Relaxed surfaces of Ge3AsTe6 (P21/m)

Miller indices refer to the conventional cell with roughly a = 12.7 Å, b = 4.1 Å, c = 13.1 Å, beta = 118.8°. A slab's termination, or an adsorbate's site, needn't be the most stable one. Unless it was free, the lattice is the bulk crystal's, which may come from another functional.

A (001) slab (2 As, 6 Ge and 12 Te atoms), relaxed in r2SCAN+D4:
20
Lattice="4.0609 0 0 0 12.7068 0 0 0 26.2418" pbc="T T F"
As 3.046 11.248 7.112
Te 1.015 0.246 7.666
Ge 3.046 2.12 9.287
Te 3.046 9.78 9.294
Te 1.015 3.888 9.517
Ge 1.015 11.313 10.519
Te 3.046 6.665 11.329
Te 3.046 0.871 11.648
Ge 1.015 5.02 12.242
Te 1.015 9.686 12.8
Te 3.046 3.021 13.442
Ge 3.046 7.687 13.999
Te 1.015 11.836 14.594
Te 1.015 6.041 14.913
Ge 3.046 1.394 15.723
Te 3.046 8.819 16.725
Te 1.015 2.927 16.948
Ge 1.015 10.587 16.955
Te 3.046 12.461 18.576
As 1.015 1.459 19.13

A (30-1) slab (6 As, 18 Ge and 36 Te atoms), relaxed in r2SCAN+D4 with the first 20 atoms held:
60
Lattice="4.0609 0 0 0 34.4753 0 0 0 25.7188" pbc="T T F"
Ge 1.015 1.63 11.338
Te 3.046 13.807 11.303
Te 3.046 6.94 11.451
Te 3.046 27.656 11.455
Te 3.046 20.322 11.778
Te 1.015 24.245 11.944
Ge 3.046 16.343 12.156
Ge 3.046 9.856 12.436
As 3.046 30.088 12.488
Te 3.046 2.89 12.815
Te 1.015 33.761 12.904
As 1.015 6.563 13.23
Ge 1.015 26.795 13.283
Ge 1.015 20.308 13.563
Te 3.046 12.406 13.775
Te 1.015 16.329 13.941
Te 1.015 8.995 14.263
Te 1.015 29.711 14.268
Ge 3.046 0.546 14.381
Te 1.015 22.844 14.416
Te 3.046 28.835 6.997
Te 3.046 1.211 7.169
Ge 1.015 23.99 7.235
Te 3.046 15.036 7.273
Ge 3.046 4.039 7.401
Te 3.046 7.368 7.356
Te 1.015 11.776 8.047
As 3.046 17.542 8.088
Ge 3.046 31.922 8.139
Te 1.015 21.688 8.688
Te 3.046 25.153 8.679
As 1.015 28.494 8.731
Ge 1.015 7.087 9.077
Ge 1.015 14.283 9.096
Te 1.015 4.168 9.23
Te 3.046 34.357 9.511
Te 1.015 31.007 9.783
Te 1.015 17.504 9.867
Te 1.015 10.034 10.135
Ge 3.046 22.788 10.293
Ge 1.015 13.863 15.425
Te 3.046 26.617 15.584
Te 3.046 5.644 15.936
Te 3.046 19.147 15.851
Te 1.015 2.294 16.208
Te 3.046 32.483 16.489
Ge 3.046 22.368 16.623
Ge 3.046 29.564 16.642
As 3.046 8.157 16.987
Te 1.015 11.498 17.04
Te 3.046 14.963 17.031
Ge 1.015 4.729 17.58
As 1.015 19.109 17.631
Te 3.046 24.875 17.671
Ge 1.015 32.612 18.317
Te 1.015 21.615 18.446
Te 1.015 29.283 18.363
Te 1.015 0.965 18.55
Ge 3.046 12.661 18.484
Te 1.015 7.816 18.722

A (31-3) slab (8 As, 24 Ge and 48 Te atoms), relaxed in r2SCAN+D4 with the first 36 atoms held:
80
Lattice="13.057 0 0 -6.3291 16.4263 0 0 0 26.3508" pbc="T T F"
As 0.809 14.517 11.049
Ge 2.289 6.247 11.111
Ge 10.178 0.599 11.303
Te 1.137 8.668 11.462
Te 4.709 0.334 11.596
Te -4.555 14.044 11.572
Ge -1.775 8.413 11.743
Te -1.751 11.222 11.665
Ge 8.503 11.025 11.883
Te 8.348 2.678 12.031
Te 8.478 8.216 11.961
Te -1.774 5.394 12.055
Te 5.591 10.77 12.165
Ge 2.879 2.413 12.324
Ge 4.439 13.191 12.516
As 5.919 4.921 12.578
Te 0.884 4.72 12.8
Te 4.492 7.184 13.103
Te 2.236 15.266 13.248
Te 12.173 1.304 13.551
As 7.138 1.103 13.773
Ge 2.289 9.259 13.835
Ge 10.178 3.611 14.027
Te 1.137 11.68 14.186
Te 1.774 0.629 14.296
Te 4.709 3.346 14.32
Te -1.751 14.233 14.389
Ge -1.775 11.425 14.467
Ge -4.554 14.036 14.607
Te 8.478 11.228 14.685
Te 8.348 5.69 14.755
Te -1.774 8.406 14.779
Te 5.591 13.782 14.889
Ge 2.879 5.425 15.048
Ge 4.439 16.202 15.239
As 5.919 7.933 15.302
As -0.137 15.547 7.442
Te 4.738 1.341 7.606
Te 9.362 8.868 7.952
Te 5.968 11.759 8.083
Ge 2.394 3.421 8.554
Ge 3.816 13.741 8.743
Te 1.113 5.714 8.768
Te -1.486 13.863 8.817
Te 8.634 11.322 8.944
Te 8.259 4.97 9.134
Te 5.292 7.786 9.118
Te 11.237 2.318 9.209
Te 1.936 16.082 9.219
Ge 11.05 5.037 9.334
Ge 7.814 7.482 9.544
Te 0.877 1.606 9.792
Ge 4.483 10.268 9.776
Ge -3.3 15.653 9.783
As 5.875 2.015 9.866
Te 4.432 4.264 10.272
Te 2.13 12.309 10.325
Te 5.488 14.831 10.575
Te 1.239 7.619 15.776
Te 4.598 10.141 16.025
Te 8.625 1.759 16.078
As 7.182 4.008 16.485
Te -0.877 4.418 16.559
Ge 10.027 6.797 16.567
Ge 2.244 12.182 16.575
Ge -1.086 14.967 16.806
Ge 2.007 0.986 17.017
Te 1.82 3.705 17.142
Te 4.792 6.368 17.132
Te 4.798 1.053 17.216
Te 1.436 14.664 17.233
Te -1.906 11.128 17.406
Te 8.214 8.587 17.534
Te 11.944 0.31 17.583
Ge 2.912 8.709 17.607
Ge 10.663 2.603 17.797
Te 0.76 10.691 18.268
Te -2.634 13.582 18.399
Te 8.319 4.683 18.744
As 6.865 6.903 18.909

A (10-2) slab (4 As, 12 Ge and 24 Te atoms), relaxed in r2SCAN+D4 with the first 18 atoms held:
40
Lattice="4.0609 0 0 0 22.2985 0 0 0 24.6926" pbc="T T F"
Ge 3.046 11.513 10.243
As 3.046 15.645 10.318
Te 1.015 13.847 10.593
Te 1.015 18.3 10.562
Te 1.015 0.34 10.672
Ge 3.046 20.314 10.724
Te 3.046 6.555 10.791
Te 1.015 9.838 10.859
Te 1.015 3.147 11.111
Te 3.046 19.961 13.582
Te 3.046 13.27 13.833
Te 1.015 16.553 13.902
Te 3.046 0.469 14.021
Ge 1.015 2.794 13.969
Te 3.046 4.807 14.13
Te 3.046 9.26 14.099
As 1.015 7.462 14.375
Ge 1.015 11.595 14.449
Te 3.046 8.476 7.222
Te 3.046 1.947 7.347
Te 1.015 5.26 7.447
Te 3.046 11.268 7.57
Te 3.046 20.227 7.563
Te 3.046 15.697 7.713
Ge 1.015 13.626 7.818
As 1.015 18.444 7.924
Ge 1.015 0.282 7.986
Ge 1.015 7.522 9.043
Ge 3.046 4.291 9.098
Ge 3.046 15.586 15.65
Ge 1.015 18.817 15.595
Ge 3.046 0.527 16.707
As 3.046 4.663 16.769
Ge 3.046 9.482 16.875
Te 1.015 7.411 16.98
Te 1.015 2.881 17.13
Te 1.015 11.84 17.123
Te 3.046 17.848 17.245
Te 1.015 21.161 17.345
Te 1.015 14.632 17.47

A (210) slab (8 As, 24 Ge and 48 Te atoms), relaxed in r2SCAN+D4 with the first 28 atoms held:
80
Lattice="12.9101 0 0 6.1056 13.7894 0 0 0 26.962" pbc="T T F"
Ge 7.802 11.303 11.099
Te 10.88 11.294 11.105
Te 1.676 0.588 11.37
Ge 4.352 0.578 11.378
Te 4.957 10.945 11.36
Te 4.744 6.988 11.731
Te 4.915 3.142 12.021
Te 14.101 13.039 12.346
Te 14.272 9.193 12.636
Ge 8.558 1.814 12.989
Te 11.234 1.804 12.997
Te 14.059 5.236 13.008
Te 8.135 4.887 13.262
Ge 11.214 4.878 13.268
Te 10.989 7.697 13.727
Ge 15.942 11.19 13.694
As 8.354 7.542 13.84
As 10.661 11.031 13.809
Te 8.027 10.876 13.922
Ge 15.984 7.383 13.955
Ge 7.802 13.695 14.381
Te 10.88 13.686 14.387
Te 17.867 13.337 14.641
Te 1.676 2.98 14.652
Ge 4.352 2.97 14.66
Te 4.744 9.38 15.013
Te 4.915 5.534 15.303
Te 7.995 1.641 15.628
Te 10.946 2.462 7.185
Ge 3.343 6.604 7.17
Te 8.254 5.616 7.297
As 8.413 2.942 7.374
Ge 2.975 2.523 7.581
As 10.81 6.018 7.674
Te 10.905 8.698 7.864
Te 4.775 8.791 8.008
Ge 7.549 8.812 7.98
Te 7.694 11.602 8.188
Te 4.695 4.53 8.377
Ge 10.306 11.827 8.384
Te 4.724 0.725 8.628
Te 14.146 10.581 9.035
Te 14.373 6.788 9.198
Te 17.267 13.048 9.554
Te 14.06 2.791 9.685
Ge 14.579 13.067 9.696
Ge 11.14 2.215 9.89
Te 8.134 2.511 10.025
Te 10.953 5.383 10.269
Ge 15.919 8.823 10.31
As 10.653 8.609 10.5
As 8.302 5.151 10.584
Ge 3.135 5.01 10.685
Te 7.979 8.461 10.7
Te 13.746 10.932 15.555
Te 11.325 4.482 16.03
Ge 8.629 4.225 16.414
Ge 10.933 7.231 16.573
Te 8.097 7.291 16.636
Te 14.251 7.763 16.576
Te 10.706 10.291 16.823
Te 11.552 1.095 16.976
Ge 14.444 12.962 17.05
As 10.441 13.56 17.115
Te 7.851 13.176 17.185
Ge 16.338 9.432 17.347
As 8.106 10.347 17.404
Ge 1.648 2.925 17.473
Te 4.28 2.291 17.885
Te 16.848 12.257 17.949
Ge 4.733 5.482 17.992
Te 14.944 5.559 18.244
Te 5.039 7.999 18.86
Te 8.62 3.8 19.007
Ge 8.533 6.452 19.305
Ge 10.993 9.56 19.341
Te 13.044 13.149 19.34
Te 11.208 6.932 19.436
Te 8.587 10.267 20.01
Te 13.231 10.586 20.221

A (31-1) slab (8 As, 24 Ge and 48 Te atoms), relaxed in r2SCAN+D4 with the first 26 atoms held:
80
Lattice="13.5337 0 0 -4.0539 14.8329 0 0 0 25.8483" pbc="T T F"
Te 0.995 3.746 10.711
Ge 3.197 5.438 11.135
Te 5.642 7.22 11.38
Te -3.872 14.776 11.558
Ge 2.628 1.725 11.803
Te 4.83 3.417 12.227
Ge 11.002 0.174 12.492
As 11.693 6.336 12.455
Te 6.358 11.978 12.566
Te 11.397 3.005 12.673
Te -1.022 8.928 12.669
Ge -0.816 12.035 12.687
Te 0.33 14.474 12.898
Te 2.659 10.079 12.951
Te 8.065 0.792 13.179
Te 9.18 6.714 13.176
Ge 3.805 12.518 13.161
Te -3.369 12.574 13.282
As 8.883 3.383 13.393
Ge 9.575 9.545 13.356
Te 2.213 6.303 13.621
Ge 4.415 7.995 14.046
Te 6.861 9.776 14.29
Te 1.401 2.5 14.468
Ge 3.846 4.281 14.713
Te 6.048 5.973 15.138
Te 3.357 10.624 6.712
Te 2.829 4.203 6.765
Te 8.461 6.173 7.143
Te 7.478 1.643 7.239
Te -0.215 1.279 7.522
Ge 3.57 8.088 7.767
As 4.232 12.771 7.792
Ge 7.174 4.091 8.026
Ge 1.76 2.564 8.468
Te 4.717 5.108 8.53
Te 8.352 11.998 8.517
Ge -2.965 14.081 9.01
Te 3.554 0.876 9.273
Te 10.294 0.4 9.724
Ge 8.673 6.847 9.748
Te 1.58 7.717 9.651
Te 5.113 9.317 9.66
Ge 5.959 12.484 9.664
As 7.678 0.927 9.806
Te 11.429 6.21 9.803
Te 2.603 13.306 9.771
Te -0.919 11.904 10.006
As 10.66 3.619 10.123
Ge -1.77 9.39 10.076
Te 8.957 9.749 10.108
Ge 2.512 10.144 10.272
Te 8.038 4.116 10.555
Te -0.995 5.603 15.293
Ge 0.477 14.409 15.576
As 9.916 6.1 15.726
Te 7.566 14.804 15.741
Ge 8.813 0.33 15.772
Te 3.908 12.648 15.843
Te 9.147 3.51 16.045
As -0.635 8.793 16.043
Ge 11.903 2.873 16.1
Te 10.283 9.32 16.124
Te 0.386 11.247 16.077
Te 1.929 0.403 16.188
Te 5.463 2.003 16.197
Ge -2.97 12.068 16.184
Te 3.488 8.844 16.576
Ge 5.954 10.472 16.838
Te 2.325 4.612 17.319
Te 8.17 12.555 17.331
Ge 5.283 7.155 17.38
Ge -0.131 5.629 17.822
Ge 3.473 1.632 18.081
As -1.243 11.781 18.056
Te 7.258 8.441 18.326
Te -0.435 8.076 18.609
Te 12.115 3.546 18.705
Te 4.214 5.516 19.083
Te -0.368 13.928 19.136

A (112) slab (8 As, 24 Ge and 48 Te atoms), relaxed in r2SCAN+D4 with the first 31 atoms held:
80
Lattice="13.3399 0 0 -3.4365 14.8601 0 0 0 26.0073" pbc="T T F"
Te 10.005 4.054 10.895
Te 3.677 4.184 11.149
As 6.356 6.198 11.187
Ge 1.485 2.372 11.487
Ge 0.967 12.653 11.616
Te 9.733 11.7 11.685
Te 12.274 0.655 11.755
Ge 4.264 14.562 11.824
Ge 7.182 9.983 11.953
As 2.311 6.157 12.253
Te 4.99 8.171 12.291
Te -1.338 8.301 12.545
Te 1.941 10.318 12.837
Te 0.085 4.723 12.898
Ge 11.06 2.699 12.983
Te 5.51 12.068 13.024
Ge 9.711 7.151 13.404
Te -1.515 12.642 13.363
Te 7.346 5.127 13.49
Te 2.054 14.392 13.55
Te 8.769 1.548 13.842
Te 2.441 1.679 14.096
As 5.12 3.692 14.134
Ge -3.188 14.727 14.434
Te 8.497 9.195 14.632
Ge -0.27 10.148 14.563
Te 7.601 13.009 14.702
Ge 3.028 12.057 14.771
Ge 5.946 7.477 14.9
As 1.075 3.652 15.2
Te 3.754 5.666 15.238
Te 10.825 4.998 7.125
Te 10.007 10.878 7.125
Te 4.502 3.039 7.351
Te 8.101 4.609 7.442
Ge -0.892 12.035 7.359
Te 9.989 0.876 7.96
As 7.385 8.48 8.296
Te 5.051 7.115 8.37
Te -2.103 14.313 8.374
Ge 5.223 0.744 8.532
Ge 2.817 4.699 8.607
Te 0.481 3.169 8.969
Ge 9.052 12.468 8.986
Ge 8.603 2.726 9.124
Te 6.515 10.694 9.34
Ge 12.085 5.23 9.54
Te -0.102 10.749 9.607
As 3.736 8.784 9.899
Te 1.429 7.415 10.129
Te 3.323 12.7 10.094
Te 3.157 0.27 10.311
Te 6.636 14.236 10.254
Ge 10.94 9.589 10.416
Te 8.583 7.576 10.521
Te 6.574 1.982 10.591
Te 10.772 5.72 15.388
Te 0.938 7.804 15.76
Te 12.208 2.252 15.922
Ge 9.846 0.274 15.969
Te 4.319 9.617 16.018
As 3.577 1.022 16.523
Te 5.912 2.665 16.469
Te 0.963 11.792 16.649
Ge 8.767 4.57 16.809
Te 10.477 9.773 16.819
Te 4.141 14.026 16.805
Ge -1.416 7.531 16.937
Te -2.275 13.91 16.983
Ge 8.357 11.941 17.202
Te 7.019 6.612 17.349
Ge 2.026 9.52 17.633
Ge 4.847 4.951 17.685
Te 6.098 10.408 18.012
As 0.051 1.142 18.068
Te 2.291 2.633 18.096
Te -0.875 5.862 18.864
Ge 5.009 12.759 19.019
Te 7.593 13.605 19.099
Te 9.978 4.815 19.229

A (10-3) slab (6 As, 18 Ge and 36 Te atoms), relaxed in r2SCAN+D4 with the first 32 atoms held:
60
Lattice="4.0609 0 0 0 33.8657 0 0 0 28.8288" pbc="T T F"
As 1.015 28.432 11.378
Te 3.046 30.25 11.45
Te 1.015 12.842 11.6
Te 3.046 16.249 11.935
Te 3.046 0.371 11.953
Ge 1.015 32.475 12.238
Ge 3.046 21.22 12.342
Te 1.015 3.58 12.646
Te 1.015 19.458 12.628
Te 3.046 6.987 12.981
Te 1.015 23.445 13.13
As 3.046 25.263 13.202
Te 3.046 9.659 13.947
Te 1.015 27.822 13.948
Ge 3.046 2.335 14.136
Ge 1.015 11.951 14.338
Ge 3.046 29.768 14.491
Ge 1.015 5.518 14.693
Te 3.046 13.897 14.88
Te 1.015 32.06 14.882
As 1.015 16.456 15.626
Te 3.046 18.274 15.698
Te 1.015 0.867 15.848
Te 3.046 4.273 16.183
Te 3.046 22.261 16.201
Ge 1.015 20.499 16.487
Ge 3.046 9.244 16.59
Te 1.015 7.483 16.876
Te 1.015 25.47 16.894
Te 3.046 28.877 17.229
Te 1.015 11.469 17.379
As 3.046 13.287 17.451
As 1.015 6.522 7.117
Te 3.046 8.315 7.064
Te 3.046 12.384 7.616
Ge 1.015 10.633 7.951
Te 1.015 15.622 8.393
Te 3.046 18.812 8.793
Te 1.015 5.853 9.666
Te 3.046 21.486 9.668
Ge 3.046 14.354 9.815
Ge 3.046 7.708 10.287
Ge 1.015 17.533 10.41
Ge 1.015 23.743 10.363
Te 1.015 10.246 10.596
Te 3.046 25.799 10.652
Te 1.015 15.92 18.177
Te 3.046 31.474 18.232
Ge 3.046 24.186 18.419
Ge 1.015 0.146 18.542
Ge 3.046 17.976 18.466
Ge 1.015 27.365 19.014
Te 3.046 2.001 19.163
Te 1.015 20.233 19.16
Te 1.015 22.907 20.036
Te 3.046 26.097 20.436
Ge 3.046 31.086 20.878
Te 1.015 29.335 21.213
As 3.046 1.332 21.712
Te 1.015 33.404 21.765

A (310) slab (8 As, 24 Ge and 48 Te atoms), relaxed in r2SCAN+D4 with the first 38 atoms held:
80
Lattice="12.9101 0 0 6.1056 16.5106 0 0 0 24.7744" pbc="T T F"
Ge 10.458 14.247 10.35
Te 7.781 14.255 10.341
Te 4.915 0.377 10.471
Ge 15.942 8.596 10.51
As 10.661 8.464 10.655
Ge 7.802 11.188 10.685
Te 10.88 11.181 10.693
Te 8.027 8.334 10.797
Te 1.149 2.625 11.021
Te 4.957 10.889 11.012
Te 10.989 5.18 11.237
Te 8.135 2.333 11.34
Ge 11.214 2.326 11.348
As 8.354 5.05 11.378
Ge 3.074 4.918 11.523
Te 14.101 13.137 11.563
Ge 14.664 15.778 11.684
Te 17.34 15.77 11.693
Te 4.744 7.085 12.163
Te 14.272 9.426 12.612
Te 1.676 0.741 13.081
Ge 4.352 0.732 13.091
Te 4.915 3.374 13.212
Ge 15.942 11.593 13.251
As 10.661 11.46 13.396
Ge 7.802 14.184 13.426
Te 10.88 14.177 13.434
Te 8.027 11.331 13.537
Te 14.059 5.622 13.762
Te 17.867 13.885 13.753
Te 10.989 8.176 13.978
Te 8.135 5.33 14.081
Ge 11.214 5.323 14.089
As 8.354 8.047 14.119
Ge 3.074 7.914 14.264
Te 14.101 16.133 14.304
Ge 8.558 2.264 14.424
Te 11.234 2.256 14.434
Te 1.768 1.317 7.009
Te 6.38 15.595 7.48
Ge 3.15 5.943 7.75
Te 11.304 14.043 7.823
Ge 11.416 11.427 7.937
Te 14.81 15.303 7.922
Te 10.855 8.186 8.034
Te 14.026 10.935 7.974
Te 7.708 11.046 7.971
Te 8.262 5.101 8.127
Te 4.645 8.206 8.127
Ge 7.45 8.377 8.088
Te 10.901 2.296 8.182
As 10.821 5.545 8.463
As 8.351 2.469 8.585
Te 4.672 12.446 8.756
Ge 17.099 16.242 8.914
Ge 15.054 12.997 9.12
Te 4.648 4.08 9.165
Ge 3.028 1.953 9.261
Te 14.295 6.52 9.772
Te 4.721 9.99 15.002
Ge 15.988 14.558 15.513
Te 14.368 12.431 15.609
Ge 3.962 3.514 15.654
Ge 1.917 0.268 15.86
Te 14.343 4.065 16.018
As 10.665 14.042 16.19
As 8.194 10.965 16.311
Te 14.371 8.305 16.647
Te 10.754 11.41 16.647
Te 8.115 14.215 16.593
Ge 11.565 8.134 16.687
Te 8.16 8.325 16.74
Ge 7.6 5.083 16.837
Te 11.308 5.465 16.803
Te 4.99 5.576 16.801
Te 4.206 1.207 16.853
Te 7.712 2.467 16.952
Ge 15.865 10.567 17.024
Te 12.635 0.916 17.295
Te 17.248 15.193 17.765

A (110) slab (6 As, 18 Ge and 36 Te atoms), relaxed in r2SCAN+D4 with the first 20 atoms held:
60
Lattice="12.9101 0 0 6.1056 11.8606 0 0 0 25.2947" pbc="T T F"
Ge 8.558 1.066 10.945
Te 11.234 1.054 10.95
Te 4.744 6.387 11.168
Ge 7.802 10.708 11.754
Te 10.88 10.698 11.758
Te 14.059 4.35 11.91
Te 17.867 10.292 11.906
Te 8.135 3.943 12.058
Ge 11.214 3.934 12.062
Te 14.272 8.255 12.648
Te 1.676 1.727 12.866
Ge 4.352 1.715 12.87
As 8.354 6.335 13.347
Te 10.989 6.515 13.282
Te 7.995 0.17 13.433
Ge 15.984 6.151 13.415
Te 4.915 4.001 14.198
Ge 15.942 9.881 14.216
Te 8.027 9.516 14.349
As 10.661 9.697 14.284
Te 16.988 11.61 6.87
Ge 8.199 0.039 7.245
Te 5.951 5.979 7.347
Te 4.812 8.638 7.759
Te 10.81 9.176 7.775
Te 8.91 2.685 7.892
Te 14.982 5.043 7.907
Ge 7.588 9.024 8.035
Ge 11.522 1.948 8.293
Ge 4.385 4.824 9.096
Te 7.645 11.614 9.061
Ge 10.33 11.519 9.169
Te 10.848 5.432 9.276
As 8.31 4.878 9.527
Te 14.068 10.698 9.625
Te 13.972 6.71 9.85
Te 4.995 2.419 9.923
As 10.643 8.06 10.139
Ge 16.11 8.536 10.291
Te 7.982 7.951 10.543
Te 11.175 2.813 14.671
Te 4.885 7.762 14.722
Ge 8.51 2.372 14.935
Te 4.793 0.205 15.531
Ge 1.723 0.4 15.641
Te 14.188 5.682 15.696
Te 17.995 11.475 15.655
Ge 10.903 5.326 15.797
Te 8.084 5.548 15.899
Ge 16.148 7.21 16.739
Ge 4.528 3.351 16.811
As 8.029 8.228 16.801
Te 1.826 3.223 16.883
Te 14.838 9.489 17.005
Te 10.579 8.317 17.28
Te 8.472 1.315 17.379
Ge 16.569 11.454 17.939
As 10.491 10.906 17.985
Te 4.668 5.703 18.227
Te 7.95 11.104 18.19

A (21-1) slab (8 As, 24 Ge and 48 Te atoms), relaxed in r2SCAN+D4 with the first 30 atoms held:
80
Lattice="13.5337 0 0 -5.2724 12.6165 0 0 0 27.6786" pbc="T T F"
Ge 4.415 8.192 11.408
Ge 12.22 2.757 11.513
Ge 9.078 0.18 11.59
Te 1.903 0.208 11.721
Te 5.602 2.145 11.785
Te 6.048 5.973 12.004
Te 6.861 9.869 12.057
Te 9.284 3.199 12.324
Te -0.919 5.47 12.342
As -0.622 8.761 12.899
As 10.102 5.671 13.13
Te -3.135 8.963 13.688
Te 0.196 11.234 13.705
Te 2.619 4.564 13.973
Te 3.432 8.46 14.026
Te 3.877 12.288 14.245
Te 12.849 1.609 14.309
Ge 5.675 1.636 14.439
Ge -2.74 11.676 14.516
Ge 5.065 6.241 14.622
Ge 5.634 10.008 14.829
Ge -0.095 4.573 14.935
Ge 10.296 1.996 15.012
Te 3.122 2.024 15.143
Te 6.821 3.961 15.207
Te 7.267 7.789 15.426
Te 8.079 11.685 15.478
Te 10.502 5.015 15.746
Te 0.3 7.286 15.764
As 0.596 10.578 16.321
Te 12.774 1.264 6.671
Te 1.883 8.47 7.042
Te 5.091 10.765 7.219
Te 0.668 4.809 7.316
Ge 1.532 2.25 7.734
Ge 8.482 7.868 7.79
Ge -1.901 10.45 7.839
Ge 2.516 10.874 8.069
Te 4.249 0.311 8.323
Ge 10.932 0.444 8.3
Ge 2.485 6.327 8.329
Te 8.949 10.541 8.305
Te 4.869 5.154 8.397
Te 5.777 8.001 8.354
Te 8.46 1.491 8.488
Te 11.311 3.939 8.975
As 8.814 3.786 9.689
As -1.741 6.512 9.841
Te -0.963 9.367 10.255
Te 1.309 2.681 10.448
Te 9.247 7.049 10.367
Te 2.732 10.447 10.724
Te 6.433 12.513 10.846
Te 2.059 6.716 10.878
Ge -3.855 9.805 10.92
Ge -0.79 12.439 10.926
Ge 3.912 4.494 11.148
As -2.274 7.563 16.467
Te 6.765 0.388 16.974
Te -1.946 10.661 17.157
Te 0.54 3.636 17.423
Te 3.698 6.569 17.643
Te 4.445 9.582 17.56
Te 10.811 1.115 17.907
Ge 6.431 4.101 17.889
Ge 6.752 8.432 17.885
Ge 7.872 12.431 18.008
Ge 3.679 1.046 18.116
Ge 11.562 3.772 18.112
Ge 1.028 6.658 18.329
Te 4.008 3.817 18.782
Te -2.141 7.052 19.072
Te 8.297 10.112 19.141
Te 7.258 6.246 19.185
Te 1.229 9.333 19.223
Te 8.073 2.732 19.388
Te 1.339 0.968 19.547
As 7.178 0.197 19.567
As -1.305 9.531 19.591
Te 4.775 0.312 20.488

A (212) slab (10 As, 30 Ge and 60 Te atoms), relaxed in r2SCAN+D4 with the first 34 atoms held:
100
Lattice="15.0806 0 0 -0.8528 15.2285 0 0 0 26.9143" pbc="T T F"
Te 9.096 13.762 11.194
Ge 0.753 7.521 11.372
Te 0.301 1.096 11.686
Te 12.684 3.728 11.735
Te 9.627 6.604 11.694
Ge 2.787 2.508 11.853
Te 5.59 3.765 12.153
Te 5.345 7.676 12.218
Ge 8.148 8.933 12.517
Te 13.331 7.714 12.635
Te 1.308 4.837 12.677
Te 10.634 10.346 12.684
Ge 10.183 3.92 12.999
Te 0.986 12.908 13.177
Te 7.05 0.018 13.278
Ge 4.271 9.884 13.281
As 13.55 11.87 13.321
Te 1.698 9.135 13.636
As 9.426 12.512 13.594
Ge 3.625 14.497 13.633
Te 6.909 11.474 13.738
Ge 13.646 5.233 13.916
Te 7.44 4.316 14.238
Te 12.342 14.036 14.23
Te 10.497 1.439 14.279
Ge 0.6 0.22 14.397
Te 3.403 1.477 14.696
Te 3.158 5.388 14.762
Ge 5.961 6.645 15.061
Te 14.202 2.549 15.22
Te 11.144 5.425 15.179
Te 8.447 8.057 15.228
Ge 7.995 1.632 15.543
Te 13.88 10.62 15.721
Te 10.015 12.182 7.261
Te 3.245 12.531 7.286
Ge 12.619 13.716 7.739
Te 0.854 0.024 7.754
Te 6.156 2.473 7.938
Ge 14.387 8.855 7.858
Te 3.966 8.592 8.034
Te 5.865 13.409 8.14
As 3.805 1.306 8.279
Ge 8.815 14.174 8.351
Te 12.011 0.593 8.664
Ge 9.156 3.687 8.661
Te 11.746 8.938 8.681
Te 11.708 4.417 9.012
Te -0.305 6.403 8.957
Ge 2.811 10.682 9.022
As 0.083 2.038 9.084
Te 2.473 3.436 9.108
Te 8.017 6.025 9.397
Ge 5.587 4.633 9.497
Te 7.78 9.856 9.842
Ge 10.24 11.207 9.865
Te 0.416 10.236 9.99
Te 3.365 6.925 10.104
Ge 12.301 6.855 10.252
Te 12.923 12.827 10.341
Ge 6.543 12.189 10.451
Te 4.032 0.026 10.637
As 0.627 14.116 10.74
Te 9.2 2.264 10.904
Ge 6.609 1.467 11.053
Te 4.001 11.603 11.162
As 11.562 14.908 11.235
As 11.414 9.473 15.679
Te 3.895 12.779 15.752
Ge 2.139 7.686 15.861
Te 14.628 6.889 16.011
As 7.268 10.265 16.174
Te 4.716 9.127 16.278
Ge 1.353 12.192 16.464
Te 10.053 11.554 16.573
Ge 11.528 2.298 16.663
Te 5.383 2.228 16.81
Te 7.479 14.145 16.924
Ge 12.736 13.175 17.049
Te 0.116 14.525 17.072
Ge 3.161 4.52 17.417
Te 0.731 3.128 17.517
Te 6.275 5.717 17.806
As 8.665 7.115 17.83
Te 12.121 4.736 17.903
Ge 5.084 13.7 17.893
Te 9.053 2.75 17.958
Te 12.083 0.215 18.233
Ge 14.673 5.466 18.254
Te 11.818 8.56 18.25
As 4.943 7.847 18.636
Ge 14.161 10.207 18.563
Te 2.03 10.973 18.775
Te 4.782 0.562 18.88
Te 2.592 6.681 18.976
Ge 9.442 0.298 19.056
Te 7.894 9.129 19.161
Ge 10.357 10.665 19.176
Te 4.65 11.85 19.628
Te 12.961 12.2 19.653
